Relaxed structures: InAs/AlAs0.3125Sb0.6875 on GaSb(110)

Each layer is strained to the substrate's lattice, and an alloy is one quasirandom cell.

A superlattice of the two layers (Al32As42In32Sb22), relaxed in r2SCAN:
128
Lattice="8.6394 0 0 0 12.218 0 0 0 34.0114" pbc="T T T"
As 6.481 4.493 0.996
As 2.16 10.604 1.045
As 2.16 4.496 1.066
In 4.324 6.026 1.09
In 8.636 6.019 1.146
As 6.479 10.608 1.089
In 4.325 12.138 1.123
In 8.633 12.145 1.071
As 0.002 1.429 3.239
In 6.478 2.948 3.167
In 2.161 2.953 3.217
As 4.317 7.54 3.249
In 2.16 9.07 3.211
In 6.48 9.056 3.232
As 4.317 1.431 3.272
As 0.003 7.544 3.283
As 6.479 4.475 5.342
As 2.16 4.481 5.376
In 4.321 6.004 5.397
In 8.638 5.999 5.413
As 2.16 10.595 5.371
As 6.48 10.593 5.38
In 4.321 12.117 5.414
In 8.638 12.121 5.398
In 2.16 2.957 7.533
In 6.48 2.962 7.517
In 2.16 9.056 7.519
In 6.48 9.056 7.526
As 4.321 1.438 7.551
As 8.638 1.434 7.552
As -0.001 7.533 7.553
As 4.32 7.53 7.553
As 2.16 4.479 9.694
As 6.479 4.476 9.69
In 4.32 6.007 9.717
In 8.638 6.002 9.7
As 2.16 10.596 9.666
As 6.48 10.597 9.667
In -0.001 12.121 9.709
In 4.321 12.116 9.691
As 4.321 1.413 11.848
In 2.161 2.935 11.838
In 6.478 2.939 11.847
As 8.639 7.552 11.833
In 2.16 9.075 11.818
In 6.48 9.075 11.815
As -0.001 1.412 11.884
As 4.32 7.547 11.869
As 2.16 4.486 13.97
As 6.479 4.481 13.994
In -0.001 5.997 13.959
In 4.32 6.004 14.021
As 2.159 10.585 13.984
As 6.481 10.584 13.979
In 4.321 12.12 14.013
In -0.001 12.127 14.073
As 4.316 1.501 16.13
As 0.003 7.458 16.147
In 2.151 9.02 16.109
In 6.489 9.006 16.093
As 0.003 1.493 16.23
In 6.477 3.042 16.213
In 2.162 3.05 16.179
As 4.317 7.47 16.231
Al 4.324 0.112 18.132
Al -0.001 6.033 18.151
Sb 6.482 10.803 18.245
Al 8.63 0.18 18.308
As 2.156 4.704 18.281
As 6.486 4.707 18.323
Al 4.324 6.089 18.287
Sb 2.156 10.8 18.286
Sb 4.335 1.725 20.24
Al 2.057 3.154 20.225
Sb 8.625 7.672 20.246
As 8.615 1.733 20.274
Al 6.569 3.24 20.341
As 4.345 7.64 20.273
Al 2.278 9.099 20.329
Al 6.37 9.133 20.294
Al 0.001 0.209 22.268
Al 4.424 6.166 22.29
Al 4.319 0.139 22.372
Sb 2.162 4.695 22.392
As 6.475 4.686 22.401
Al 8.529 6.106 22.377
Sb 2.155 10.799 22.384
Sb 6.486 10.802 22.377
Sb 4.339 1.72 24.512
Sb 8.624 1.713 24.511
Al 6.473 3.33 24.529
Sb 4.338 7.668 24.516
Sb 8.623 7.658 24.52
Al 2.146 9.225 24.529
Al 6.496 9.252 24.542
Al 2.17 3.254 24.63
Al 4.332 0.111 26.615
As 6.482 4.692 26.646
Al 8.637 6.025 26.621
Al 8.625 0.187 26.719
As 2.161 4.694 26.66
Al 4.33 6.091 26.701
Sb 2.154 10.791 26.682
Sb 6.487 10.796 26.686
Al 2.058 3.163 28.629
Sb 4.33 1.734 28.699
As 8.619 1.741 28.666
Al 6.569 3.237 28.697
As 4.342 7.631 28.681
Sb 8.629 7.655 28.71
Al 2.275 9.091 28.747
Al 6.375 9.113 28.736
Al 0 0.187 30.628
Al 4.424 6.165 30.693
Al 4.318 0.116 30.798
Sb 2.161 4.691 30.818
As 6.476 4.681 30.776
Al 8.529 6.108 30.846
Sb 2.151 10.793 30.807
Sb 6.489 10.795 30.816
Sb 8.619 1.666 32.848
Sb 4.342 1.669 32.937
Al 6.476 3.261 32.864
Sb 4.341 7.737 32.858
Sb 8.618 7.731 32.944
Al 2.163 3.172 33.011
Al 2.153 9.264 33
Al 6.486 9.302 33.038
